Relaxed point defects in NdAsO4 (P21/c)

Each is one defect in a periodic cell, named by the atoms that it adds and removes. Nearby atoms may have rearranged, and its site needn't be the most stable one. Unless it was free, the lattice is the bulk crystal's, which may come from another functional.

F in place of one O atom (As12FNd12O47, atomic moments summing to 0.8 μB), loosely relaxed in HSE06:
72
Lattice="-6.6911 7.1266 0.0119 -1.789 -7.1266 -6.6937 -4.9021 -7.1266 6.7056" pbc="T T T"
O -8.224 -1.084 -5.941
As -7.378 -2.429 -5.363
O -4.192 -7.199 -4.989
Nd -1.974 -6.051 -4.804
As -5.346 -6.011 -4.663
O -4.413 -4.73 -4.06
O -6.317 -2.148 -4.082
O -6.495 0.681 -3.688
O -6.485 -6.42 -3.481
O -8.675 -0.71 -3.181
O -4.024 -9.551 -2.639
O -2.156 -5.062 -2.588
O -8.818 -5.025 -2.602
O -4 -2.461 -2.623
As -3.103 -1.158 -2.011
As -9.815 -1.13 -2.001
Nd -6.579 -8.199 -1.855
Nd -6.558 -1.065 -1.924
O -4.3 -7.087 -1.696
O -4.28 0.013 -1.674
O -6.617 -10.711 -1.59
O -6.605 -3.527 -1.583
O -6.612 3.591 -1.63
Nd -11.02 -4.555 -1.529
Nd -4.354 2.497 -1.464
Nd -4.333 -4.63 -1.443
As -7.784 -4.706 -1.308
As -7.778 2.41 -1.322
O -2.064 -1.586 -0.752
O -8.744 -1.516 -0.758
O -6.856 1.097 -0.779
O -8.765 -8.616 -0.711
O -6.913 -6.023 -0.705
O -8.972 -4.316 -0.155
O -8.961 -11.428 -0.141
O -2.228 -4.352 -0.136
O -4.446 4.297 0.147
O -11.119 -2.808 0.151
O -4.431 -2.849 0.169
F -11.718 -5.334 0.617
O -6.426 -8.212 0.717
O -6.465 -1.111 0.742
O -4.59 -5.634 0.779
O -4.621 1.513 0.786
As -5.577 -9.54 1.327
As -5.592 -2.433 1.334
Nd -2.347 -2.516 1.449
Nd -9.033 -9.672 1.499
Nd -9.035 -2.52 1.477
O -6.77 -3.612 1.616
O -6.78 3.53 1.606
O -6.781 -10.676 1.676
O -9.041 -0.046 1.729
As -10.106 -6.081 1.949
Nd -6.746 -6.084 1.934
Nd -6.791 1.059 1.901
O -8.888 -7.306 1.997
As -3.519 -5.995 2.027
O -9.34 -4.71 2.648
O -11.197 -2.069 2.596
O -4.542 -2.103 2.612
O -9.319 2.445 2.632
O -4.645 -6.389 3.229
O -6.891 -0.709 3.548
O -6.808 -7.842 3.579
O -7.089 -5.008 4.089
O -8.959 -2.4 4.109
As -8.04 -1.117 4.726
Nd -11.452 -1.082 4.849
O -9.177 0.086 5.084
As -6.034 -4.743 5.376
O -5.296 -6.134 5.963

F in place of one O atom (As12FNd12O47, charge -1), relaxed in HSE06:
72
Lattice="-6.6911 7.1266 0.0119 -1.789 -7.1266 -6.6937 -4.9021 -7.1266 6.7056" pbc="T T T"
O -8.256 -1.091 -5.935
As -7.388 -2.437 -5.397
O -4.2 -7.197 -4.999
Nd -1.931 -6.033 -4.791
As -5.345 -6 -4.672
O -6.337 -2.174 -4.106
O -4.413 -4.73 -4.045
O -6.464 0.686 -3.719
O -6.485 -6.43 -3.494
O -8.68 -0.715 -3.185
O -4.008 -9.55 -2.613
O -2.165 -5.059 -2.574
O -8.8 -5.025 -2.636
O -4.023 -2.458 -2.607
As -3.103 -1.162 -2.011
As -9.799 -1.123 -1.981
Nd -6.53 -1.016 -1.99
Nd -6.575 -8.185 -1.846
O -4.298 -7.084 -1.697
O -6.623 -10.735 -1.583
O -6.574 -3.519 -1.623
O -4.253 0.014 -1.616
O -6.619 3.591 -1.64
Nd -11.022 -4.551 -1.505
Nd -4.357 2.486 -1.536
Nd -4.335 -4.636 -1.42
As -7.772 -4.678 -1.346
As -7.778 2.411 -1.315
O -2.081 -1.649 -0.754
O -6.841 1.102 -0.79
O -8.769 -8.579 -0.696
O -6.928 -6 -0.713
O -8.72 -1.467 -0.737
O -8.979 -11.393 -0.155
O -8.959 -4.225 -0.226
O -2.219 -4.382 -0.111
O -4.474 4.329 0.089
O -4.414 -2.87 0.198
O -11.119 -2.773 0.164
F -12.009 -5.183 0.475
O -6.401 -8.173 0.708
O -6.398 -1.074 0.737
O -4.603 -5.644 0.788
O -4.621 1.555 0.788
As -5.581 -9.509 1.341
As -5.58 -2.42 1.345
Nd -9.045 -9.644 1.521
Nd -9.053 -2.585 1.509
Nd -2.343 -2.515 1.461
O -6.773 -3.584 1.607
O -6.788 3.52 1.58
O -6.816 -10.592 1.741
As -10.087 -6.165 1.769
O -9.054 -0.046 1.761
Nd -6.79 1.05 1.887
Nd -6.828 -6.08 1.981
As -3.543 -5.997 2.046
O -8.852 -7.387 2.161
O -9.271 -4.794 2.584
O -11.195 -2.069 2.614
O -4.54 -2.11 2.639
O -9.345 2.452 2.647
O -4.666 -6.38 3.253
O -6.77 -7.843 3.624
O -6.876 -0.711 3.552
O -7.093 -4.975 4.079
O -8.922 -2.417 4.092
As -8.034 -1.116 4.722
Nd -11.459 -1.082 4.871
O -9.19 0.077 5.044
As -6.051 -4.754 5.387
O -5.445 -6.209 5.952

Hf in place of one Nd atom (As12HfNd11O48, charge +1), loosely relaxed in r2SCAN:
72
Lattice="-6.6911 7.1266 0.0119 -1.789 -7.1266 -6.6937 -4.9021 -7.1266 6.7056" pbc="T T T"
O -8.194 -0.908 -5.816
As -7.364 -2.329 -5.317
O -3.86 -6.837 -4.908
Hf -8.413 0.96 -4.773
As -5.253 -5.859 -4.651
O -6.277 -2.061 -4.064
O -4.636 -4.447 -3.974
O -6.608 0.697 -3.605
O -6.385 -6.448 -3.52
O -8.656 -0.679 -3.261
O -2.15 -5.201 -2.766
O -4.02 -9.543 -2.696
O -8.82 -5.055 -2.596
O -4.023 -2.417 -2.559
As -9.808 -1.112 -2.069
As -3.124 -1.102 -1.974
Nd -6.556 -8.243 -1.871
Nd -6.526 -1.105 -1.855
O -4.294 -7.09 -1.697
O -4.324 0.078 -1.736
O -6.679 3.591 -1.737
O -6.635 -10.719 -1.598
Nd -11.052 -4.626 -1.516
Nd -4.415 -4.64 -1.484
O -6.647 -3.544 -1.539
As -7.82 2.372 -1.452
Nd -4.383 2.537 -1.451
As -7.807 -4.753 -1.277
O -8.764 -8.607 -0.767
O -8.752 -1.531 -0.82
O -6.867 1.126 -0.783
O -6.886 -6.061 -0.694
O -2.074 -1.403 -0.677
O -2.287 -4.309 -0.303
O -9.007 -11.339 -0.102
O -8.982 -4.385 -0.099
O -11.173 -2.836 0.115
O -4.531 4.444 0.091
O -4.46 -2.852 0.159
O -6.507 -1.138 0.732
O -6.677 -8.494 0.837
O -4.643 -5.692 0.793
O -11.427 -5.64 0.782
O -4.548 1.492 0.756
As -5.621 -9.731 1.345
As -5.604 -2.443 1.35
Nd -2.353 -2.503 1.438
Nd -8.98 -9.57 1.489
Nd -9.031 -2.481 1.454
O -6.686 -11.055 1.645
O -6.777 3.623 1.593
O -9.088 -7.114 1.706
O -6.779 -3.621 1.687
O -9.053 -0.052 1.718
Nd -6.789 -6.088 1.944
Nd -6.75 1.074 1.873
As -10.276 -5.955 1.999
As -3.536 -6.004 2.03
O -11.256 -2.114 2.581
O -4.514 -2.082 2.594
O -9.301 2.449 2.572
O -9.444 -4.648 2.671
O -4.636 -6.367 3.285
O -6.865 -7.883 3.542
O -6.869 -0.732 3.479
O -8.968 -2.403 4.053
O -7.062 -5.137 4.199
As -8.028 -1.121 4.662
Nd -11.431 -1.087 4.854
O -9.192 0.071 4.992
As -6.039 -4.735 5.491
O -5.187 -6.022 6.222

Hf in place of one Nd atom (As12HfNd11O48, charge -1), loosely relaxed in r2SCAN:
72
Lattice="-6.6911 7.1266 0.0119 -1.789 -7.1266 -6.6937 -4.9021 -7.1266 6.7056" pbc="T T T"
O -8.268 -1.017 -5.884
As -7.342 -2.353 -5.345
O -3.948 -6.935 -4.881
Hf -1.837 -6.174 -4.853
As -5.315 -5.93 -4.618
O -6.243 -2.018 -4.115
O -4.816 -4.496 -3.898
O -6.633 0.728 -3.576
O -6.44 -6.564 -3.512
O -8.699 -0.765 -3.269
O -2.209 -5.261 -2.686
O -4.05 -9.563 -2.605
O -3.945 -2.486 -2.588
O -8.812 -5.068 -2.55
As -9.818 -1.12 -2.035
As -3.099 -1.149 -1.978
Nd -6.542 -1.085 -1.896
O -6.723 3.627 -1.863
Nd -6.531 -8.306 -1.767
O -4.323 0.012 -1.754
O -4.307 -7.095 -1.68
O -6.691 -10.756 -1.568
O -6.646 -3.516 -1.544
As -7.821 2.392 -1.469
Nd -4.447 2.495 -1.508
Nd -4.393 -4.655 -1.442
Nd -11.095 -4.59 -1.42
As -7.79 -4.735 -1.249
O -8.723 -1.459 -0.794
O -6.799 1.19 -0.805
O -8.752 -8.595 -0.702
O -6.823 -6.025 -0.689
O -2.081 -1.431 -0.666
O -2.237 -4.278 -0.277
O -8.956 -4.366 -0.073
O -4.558 4.382 0.045
O -4.429 -2.857 0.17
O -11.116 -2.791 0.218
O -6.475 -1.151 0.749
O -6.628 -8.5 0.849
O -11.467 -5.697 0.758
O -4.554 -5.734 0.833
O -4.57 1.438 0.759
As -5.582 -2.468 1.365
O -7.278 -11.552 1.472
Nd -8.83 -9.738 1.469
Nd -2.3 -2.498 1.466
Nd -9.022 -2.404 1.45
As -5.48 -9.656 1.64
O -6.745 -3.665 1.655
O -8.902 0.04 1.732
O -6.727 3.582 1.657
O -9.073 -7.041 1.76
Nd -6.7 -6.19 1.907
Nd -6.741 1.086 1.925
As -10.323 -5.93 2.005
As -3.46 -5.996 2.1
O -10.997 -1.4 2.426
O -4.493 -2.149 2.625
O -9.204 2.482 2.564
O -9.612 -4.536 2.654
O -4.534 -6.123 3.427
O -6.834 -0.778 3.528
O -6.818 -7.901 3.565
O -7.102 -5.182 4.102
O -8.936 -2.432 4.089
As -8.001 -1.15 4.703
Nd -11.372 -1.041 4.817
O -9.146 0.065 5.008
As -6.102 -4.797 5.428
O -5.283 -6.139 6.089
O -7.361 -4.227 6.417

Hf in place of one Nd atom (As12HfNd11O48, atomic moments summing to 0.8 μB), loosely relaxed in r2SCAN:
72
Lattice="-6.6911 7.1266 0.0119 -1.789 -7.1266 -6.6937 -4.9021 -7.1266 6.7056" pbc="T T T"
O -8.248 -0.953 -5.854
As -7.361 -2.328 -5.337
O -3.893 -6.848 -4.917
Hf -1.775 -6.138 -4.838
As -5.285 -5.878 -4.647
O -6.271 -2.026 -4.094
O -4.724 -4.453 -3.954
O -6.643 0.721 -3.602
O -6.404 -6.496 -3.524
O -8.692 -0.706 -3.262
O -2.192 -5.206 -2.739
O -4.057 -9.543 -2.635
O -8.825 -5.065 -2.578
O -3.995 -2.445 -2.577
As -9.822 -1.108 -2.05
As -3.123 -1.119 -1.98
Nd -6.55 -1.092 -1.881
Nd -6.538 -8.277 -1.828
O -4.337 0.051 -1.754
O -6.71 3.619 -1.833
O -4.307 -7.084 -1.682
O -6.673 -10.738 -1.63
Nd -11.084 -4.616 -1.466
Nd -4.411 -4.639 -1.474
O -6.655 -3.533 -1.549
As -7.828 2.393 -1.473
Nd -4.418 2.521 -1.485
As -7.806 -4.749 -1.268
O -8.755 -1.498 -0.8
O -6.843 1.167 -0.805
O -8.749 -8.581 -0.738
O -6.862 -6.047 -0.691
O -2.092 -1.404 -0.671
O -2.263 -4.283 -0.296
O -8.976 -4.379 -0.091
O -4.547 4.427 0.063
O -11.182 -2.876 0.212
O -4.447 -2.854 0.161
O -11.437 -5.713 0.745
O -6.493 -1.141 0.731
O -4.599 -5.714 0.803
O -4.568 1.475 0.75
O -6.667 -8.555 0.876
As -5.597 -2.452 1.352
Nd -2.327 -2.486 1.448
O -6.963 -11.309 1.473
Nd -8.918 -9.633 1.464
Nd -9.04 -2.448 1.454
As -5.575 -9.759 1.552
O -6.756 3.608 1.614
O -9.083 -7.101 1.749
O -6.759 -3.644 1.67
O -8.984 0.008 1.733
Nd -6.743 -6.146 1.923
Nd -6.748 1.081 1.894
As -10.305 -5.963 1.996
As -3.5 -5.976 2.061
O -11.076 -1.688 2.509
O -4.503 -2.098 2.597
O -9.263 2.489 2.568
O -9.541 -4.605 2.652
O -4.597 -6.229 3.345
O -6.839 -0.748 3.495
O -6.845 -7.893 3.556
O -7.098 -5.169 4.146
O -8.895 -2.451 4.065
As -8.003 -1.139 4.67
Nd -11.412 -1.05 4.836
O -9.173 0.054 4.969
As -6.076 -4.761 5.442
O -5.231 -6.072 6.136
O -7.291 -4.224 6.499

Hf in place of one Nd atom (As12HfNd11O48, charge +2, atomic moments summing to 0.9 μB), loosely relaxed in r2SCAN:
72
Lattice="-6.6911 7.1266 0.0119 -1.789 -7.1266 -6.6937 -4.9021 -7.1266 6.7056" pbc="T T T"
O -8.199 -0.919 -5.815
As -7.37 -2.343 -5.322
O -3.853 -6.826 -4.923
Hf -8.397 0.952 -4.802
As -5.252 -5.866 -4.665
O -6.286 -2.068 -4.063
O -4.651 -4.449 -3.967
O -6.607 0.69 -3.611
O -6.379 -6.459 -3.53
O -8.658 -0.65 -3.253
O -2.149 -5.218 -2.775
O -4.01 -9.536 -2.7
O -8.815 -5.06 -2.599
O -4.014 -2.422 -2.558
As -9.81 -1.105 -2.059
As -3.124 -1.103 -1.969
Nd -6.545 -8.245 -1.857
Nd -6.517 -1.108 -1.845
O -6.683 3.593 -1.757
O -4.295 -7.083 -1.693
O -4.323 0.075 -1.727
O -6.631 -10.719 -1.604
Nd -11.043 -4.626 -1.524
Nd -4.435 -4.641 -1.461
O -6.647 -3.542 -1.539
As -7.817 2.375 -1.452
Nd -4.384 2.535 -1.464
As -7.807 -4.75 -1.278
O -8.767 -8.624 -0.767
O -8.747 -1.524 -0.819
O -6.868 1.128 -0.791
O -6.883 -6.059 -0.7
O -2.071 -1.41 -0.674
O -2.29 -4.302 -0.316
O -9.004 -11.332 -0.104
O -8.981 -4.381 -0.101
O -11.179 -2.839 0.118
O -4.535 4.438 0.087
O -4.461 -2.845 0.168
O -6.511 -1.134 0.739
O -6.685 -8.504 0.848
O -4.641 -5.688 0.793
O -11.427 -5.642 0.776
O -4.551 1.505 0.751
As -5.624 -9.739 1.349
Nd -2.354 -2.507 1.444
As -5.608 -2.437 1.356
Nd -8.984 -9.558 1.495
Nd -9.029 -2.482 1.456
O -6.785 3.615 1.592
O -6.69 -11.065 1.661
O -9.086 -7.116 1.699
O -6.778 -3.618 1.697
O -9.055 -0.054 1.723
Nd -6.786 -6.086 1.935
Nd -6.77 1.075 1.872
As -10.273 -5.958 1.993
As -3.538 -6.005 2.032
O -11.264 -2.125 2.592
O -4.518 -2.069 2.602
O -9.299 2.449 2.568
O -9.441 -4.652 2.667
O -4.637 -6.368 3.286
O -6.865 -7.869 3.55
O -6.858 -0.722 3.491
O -8.961 -2.405 4.05
O -7.056 -5.14 4.199
As -8.029 -1.118 4.66
Nd -11.427 -1.077 4.855
O -9.189 0.072 4.999
As -6.033 -4.732 5.491
O -5.186 -6.02 6.226

Hf in place of one Nd atom (As12HfNd11O48, charge +2, atomic moments summing to 0.9 μB), loosely relaxed in HSE06:
72
Lattice="-6.6911 7.1266 0.0119 -1.789 -7.1266 -6.6937 -4.9021 -7.1266 6.7056" pbc="T T T"
O -8.209 -0.942 -5.782
As -7.391 -2.38 -5.332
O -3.842 -6.8 -4.96
Hf -8.374 0.973 -4.938
As -5.228 -5.847 -4.664
O -6.367 -2.09 -4.037
O -4.639 -4.443 -3.945
O -6.597 0.673 -3.672
O -6.358 -6.489 -3.561
O -8.678 -0.347 -3.089
O -3.882 -9.502 -2.771
O -2.123 -5.353 -2.796
O -8.797 -5.05 -2.609
O -4.022 -2.415 -2.547
As -9.844 -1.062 -1.991
As -3.128 -1.107 -1.955
Nd -6.629 -8.215 -1.885
Nd -6.499 -1.089 -1.839
O -6.686 3.536 -1.778
O -4.322 0.075 -1.714
O -6.587 -10.704 -1.588
O -4.371 -7.108 -1.624
Nd -11.006 -4.609 -1.531
O -6.661 -3.501 -1.53
Nd -4.304 2.553 -1.45
Nd -4.522 -4.641 -1.442
As -7.796 2.337 -1.414
As -7.809 -4.72 -1.285
O -8.801 -8.577 -0.763
O -8.741 -1.506 -0.81
O -6.862 -6.008 -0.718
O -2.078 -1.435 -0.672
O -6.913 1.074 -0.746
O -2.351 -4.318 -0.405
O -8.968 -11.295 -0.106
O -8.992 -4.345 -0.133
O -11.157 -2.853 0.122
O -4.525 4.419 0.109
O -4.472 -2.9 0.198
O -11.365 -5.668 0.728
O -6.464 -1.14 0.744
O -6.707 -8.535 0.846
O -4.648 -5.713 0.814
O -4.531 1.546 0.76
As -5.619 -9.738 1.329
Nd -2.401 -2.553 1.423
As -5.617 -2.464 1.377
Nd -9.027 -9.561 1.491
Nd -9.054 -2.5 1.465
O -6.823 3.593 1.53
O -6.632 -11.088 1.658
O -9.055 -7.121 1.724
O -6.804 -3.626 1.686
O -9.05 -0.064 1.736
Nd -6.692 1.029 1.891
Nd -6.765 -6.09 1.976
As -10.245 -5.963 1.98
As -3.535 -6.026 2.04
O -11.27 -2.12 2.574
O -4.528 -2.117 2.621
O -9.338 2.449 2.57
O -9.435 -4.652 2.654
O -4.648 -6.399 3.276
O -6.875 -0.708 3.502
O -6.867 -7.851 3.578
O -8.957 -2.408 4.055
O -7.024 -5.114 4.22
As -8.057 -1.104 4.66
Nd -11.465 -1.094 4.798
O -9.229 0.078 4.957
As -5.998 -4.7 5.498
O -5.172 -6.005 6.225

Hf in place of one Nd atom (As12HfNd11O48, charge +1), loosely relaxed in HSE06:
72
Lattice="-6.6911 7.1266 0.0119 -1.789 -7.1266 -6.6937 -4.9021 -7.1266 6.7056" pbc="T T T"
O -8.173 -0.908 -5.808
As -7.37 -2.337 -5.311
O -3.864 -6.82 -4.906
Hf -8.409 0.957 -4.773
As -5.252 -5.856 -4.654
O -6.292 -2.065 -4.053
O -4.66 -4.442 -3.97
O -6.391 -6.471 -3.552
O -6.606 0.68 -3.614
O -8.654 -0.653 -3.24
O -2.121 -5.173 -2.762
O -3.995 -9.548 -2.708
O -8.799 -5.044 -2.605
O -3.997 -2.421 -2.556
As -9.818 -1.104 -2.075
As -3.135 -1.096 -1.961
Nd -6.592 -8.22 -1.888
Nd -6.563 -1.087 -1.857
O -4.308 -7.089 -1.718
O -4.338 0.076 -1.74
O -6.657 3.595 -1.701
O -6.608 -10.711 -1.592
Nd -11.019 -4.607 -1.509
Nd -4.39 -4.621 -1.485
O -6.629 -3.54 -1.534
As -7.807 2.384 -1.441
Nd -4.347 2.554 -1.448
As -7.793 -4.74 -1.284
O -8.781 -8.591 -0.768
O -8.767 -1.518 -0.822
O -6.896 1.117 -0.773
O -6.906 -6.062 -0.7
O -2.096 -1.405 -0.661
O -2.291 -4.293 -0.317
O -8.994 -11.31 -0.128
O -8.979 -4.353 -0.129
O -11.158 -2.866 0.139
O -4.516 4.42 0.123
O -4.459 -2.895 0.187
O -6.477 -1.14 0.729
O -6.669 -8.494 0.834
O -4.634 -5.714 0.788
O -11.411 -5.649 0.784
O -4.537 1.504 0.75
As -5.627 -9.736 1.34
Nd -2.38 -2.556 1.437
As -5.615 -2.462 1.352
Nd -9.012 -9.573 1.477
Nd -9.067 -2.502 1.452
O -6.691 -11.048 1.627
O -6.791 3.629 1.592
O -9.079 -7.113 1.731
O -6.797 -3.628 1.672
O -9.043 -0.066 1.724
Nd -6.718 1.044 1.88
Nd -6.761 -6.105 1.954
As -10.27 -5.961 2.005
As -3.532 -6.028 2.025
O -11.273 -2.131 2.586
O -4.534 -2.103 2.599
O -9.331 2.436 2.577
O -9.466 -4.643 2.674
O -4.646 -6.411 3.253
O -6.867 -0.7 3.5
O -6.866 -7.852 3.574
O -8.941 -2.405 4.049
O -7.037 -5.118 4.195
As -8.04 -1.106 4.662
Nd -11.466 -1.076 4.837
O -9.211 0.075 4.977
As -6.014 -4.721 5.485
O -5.195 -6.023 6.202

Hf in place of one Nd atom (As12HfNd11O48, atomic moments summing to 0.8 μB), relaxed in HSE06:
72
Lattice="-6.6911 7.1266 0.0119 -1.789 -7.1266 -6.6937 -4.9021 -7.1266 6.7056" pbc="T T T"
O -8.223 -0.951 -5.847
As -7.365 -2.337 -5.331
O -3.899 -6.839 -4.913
Hf -1.778 -6.14 -4.84
As -5.285 -5.876 -4.651
O -6.285 -2.037 -4.08
O -4.738 -4.455 -3.952
O -6.41 -6.513 -3.552
O -6.646 0.703 -3.62
O -8.69 -0.682 -3.241
O -2.166 -5.182 -2.735
O -4.037 -9.545 -2.641
O -8.806 -5.054 -2.584
O -3.959 -2.45 -2.579
As -9.834 -1.098 -2.054
As -3.128 -1.111 -1.972
Nd -6.574 -8.257 -1.85
Nd -6.586 -1.073 -1.889
O -4.349 0.047 -1.764
O -6.693 3.624 -1.797
O -4.324 -7.079 -1.703
O -6.643 -10.729 -1.622
Nd -4.385 -4.619 -1.479
O -6.639 -3.53 -1.541
As -7.815 2.403 -1.462
Nd -4.384 2.537 -1.485
Nd -11.053 -4.594 -1.448
As -7.796 -4.737 -1.27
O -8.773 -1.484 -0.799
O -6.865 1.158 -0.801
O -8.761 -8.573 -0.737
O -6.887 -6.051 -0.692
O -2.113 -1.404 -0.657
O -2.271 -4.268 -0.312
O -8.978 -4.345 -0.119
O -4.533 4.398 0.094
O -11.176 -2.909 0.247
O -4.445 -2.895 0.183
O -11.422 -5.715 0.747
O -6.466 -1.142 0.728
O -4.556 1.482 0.744
O -4.593 -5.733 0.795
O -6.671 -8.558 0.88
As -5.606 -2.468 1.348
Nd -8.931 -9.652 1.448
Nd -2.353 -2.532 1.438
O -6.971 -11.311 1.467
Nd -9.08 -2.461 1.452
As -5.594 -9.762 1.554
O -6.77 3.614 1.61
O -6.774 -3.648 1.654
O -8.974 0.003 1.744
O -9.075 -7.095 1.765
Nd -6.719 -6.162 1.93
Nd -6.72 1.053 1.903
As -10.299 -5.966 2
As -3.497 -5.991 2.052
O -11.085 -1.725 2.523
O -4.519 -2.114 2.595
O -9.293 2.485 2.565
O -9.568 -4.599 2.657
O -4.607 -6.266 3.313
O -6.837 -0.719 3.521
O -6.839 -7.86 3.583
O -7.069 -5.146 4.138
O -8.867 -2.453 4.064
As -8.013 -1.128 4.675
Nd -11.435 -1.033 4.823
O -9.189 0.055 4.961
As -6.048 -4.747 5.436
O -5.237 -6.077 6.111
O -7.275 -4.2 6.472

Hf in place of one Nd atom (As12HfNd11O48, charge -1), loosely relaxed in HSE06:
72
Lattice="-6.6911 7.1266 0.0119 -1.789 -7.1266 -6.6937 -4.9021 -7.1266 6.7056" pbc="T T T"
O -8.239 -1.021 -5.885
As -7.349 -2.37 -5.338
O -3.954 -6.954 -4.871
Hf -1.841 -6.188 -4.852
As -5.308 -5.945 -4.617
O -6.269 -2.039 -4.094
O -4.821 -4.516 -3.887
O -6.633 0.711 -3.598
O -6.447 -6.585 -3.536
O -8.7 -0.732 -3.239
O -2.186 -5.223 -2.677
O -4.034 -9.557 -2.599
O -8.792 -5.052 -2.56
O -3.908 -2.496 -2.601
As -9.83 -1.105 -2.028
As -3.101 -1.145 -1.985
Nd -6.578 -1.061 -1.909
Nd -6.563 -8.284 -1.781
O -4.332 0.003 -1.777
O -6.705 3.635 -1.816
O -4.322 -7.084 -1.695
O -6.664 -10.758 -1.555
Nd -4.362 -4.634 -1.45
O -6.629 -3.503 -1.539
As -7.808 2.405 -1.451
Nd -4.42 2.512 -1.506
Nd -11.062 -4.558 -1.396
As -7.779 -4.713 -1.259
O -8.738 -1.441 -0.786
O -6.814 1.183 -0.805
O -8.755 -8.595 -0.691
O -6.847 -6.017 -0.695
O -2.106 -1.433 -0.662
O -2.241 -4.269 -0.277
O -8.957 -4.324 -0.107
O -4.538 4.342 0.086
O -4.428 -2.889 0.187
O -11.099 -2.809 0.243
O -6.599 -8.472 0.835
O -11.452 -5.677 0.757
O -4.55 -5.745 0.822
O -6.453 -1.146 0.756
O -4.554 1.437 0.764
As -5.589 -2.478 1.361
Nd -9.051 -2.407 1.448
O -7.33 -11.586 1.468
Nd -8.841 -9.795 1.453
Nd -2.33 -2.526 1.452
As -5.495 -9.658 1.628
O -6.76 -3.661 1.635
O -6.749 3.582 1.645
O -9.065 -7.014 1.761
O -8.904 0.045 1.762
Nd -6.689 -6.196 1.901
Nd -6.717 1.063 1.935
As -10.319 -5.92 2.008
As -3.464 -5.989 2.091
O -10.993 -1.487 2.459
O -4.512 -2.162 2.624
O -9.246 2.497 2.567
O -9.635 -4.523 2.663
O -4.553 -6.177 3.384
O -6.81 -7.876 3.576
O -6.831 -0.743 3.567
O -7.082 -5.162 4.078
O -8.9 -2.439 4.101
As -8.007 -1.142 4.721
Nd -11.393 -1.022 4.806
O -9.16 0.06 5.012
As -6.082 -4.797 5.405
O -5.291 -6.15 6.052
O -7.344 -4.214 6.377

Te in place of one As atom (As11Nd12O48Te, charge +1), loosely relaxed in r2SCAN:
72
Lattice="-6.6911 7.1266 0.0119 -1.789 -7.1266 -6.6937 -4.9021 -7.1266 6.7056" pbc="T T T"
O -8.366 -1.148 -5.923
As -7.422 -2.437 -5.341
O -4.182 -7.183 -4.987
Nd -1.945 -6.099 -4.773
As -5.359 -5.999 -4.689
O -4.455 -4.698 -4.083
O -6.343 -2.043 -4.106
O -6.504 -6.38 -3.493
O -6.474 0.778 -3.439
O -8.687 -0.802 -3.204
O -4.039 -2.52 -2.666
O -4.07 -9.588 -2.566
O -8.879 -5.099 -2.561
O -2.184 -5.104 -2.571
As -3.093 -1.228 -2.121
As -9.822 -1.163 -1.99
Nd -6.539 -8.199 -1.924
Nd -6.547 -1.076 -1.861
O -4.229 0.001 -1.862
O -4.297 -7.097 -1.704
O -6.64 -3.512 -1.659
O -6.632 -10.659 -1.604
O -6.655 3.596 -1.646
Nd -4.401 -4.671 -1.456
Nd -4.387 2.449 -1.483
Nd -11.049 -4.656 -1.432
As -7.792 -4.71 -1.33
As -7.808 2.4 -1.304
O -2.05 -1.481 -0.824
O -8.712 -8.621 -0.724
O -6.836 -5.984 -0.74
O -8.747 -1.487 -0.732
O -6.871 1.111 -0.709
O -8.97 -11.432 -0.131
O -8.907 -4.309 -0.108
O -2.252 -4.324 -0.12
O -4.436 -2.774 0.089
O -4.52 4.322 0.121
O -11.085 -2.814 0.244
O -6.444 -8.088 0.663
O -6.534 -1.146 0.743
O -4.63 1.456 0.731
O -11.334 -5.608 0.813
O -4.64 -5.594 0.802
As -5.543 -2.405 1.314
Nd -9.152 -9.634 1.469
Te -5.597 -9.45 1.511
Nd -8.852 -2.467 1.491
Nd -2.308 -2.494 1.458
O -6.878 -10.727 1.706
O -9.092 -7.179 1.721
O -6.689 -3.6 1.683
O -9.097 -0.027 1.729
O -6.776 3.497 1.686
Nd -6.859 -5.98 1.897
Nd -6.843 1.064 1.891
As -10.244 -5.978 2.052
As -3.576 -5.973 2.058
O -9.285 -4.693 2.623
O -4.477 -2.042 2.566
O -9.362 2.454 2.68
O -11.004 -2.067 2.778
O -4.715 -6.421 3.241
O -6.822 -8.108 3.321
O -6.89 -0.785 3.475
O -8.853 -2.519 4.115
O -7.049 -5.175 4.152
As -7.996 -1.181 4.704
Nd -11.41 -1.048 4.967
O -9.174 0 5.029
As -6.011 -4.722 5.406
O -5.081 -5.995 6.044
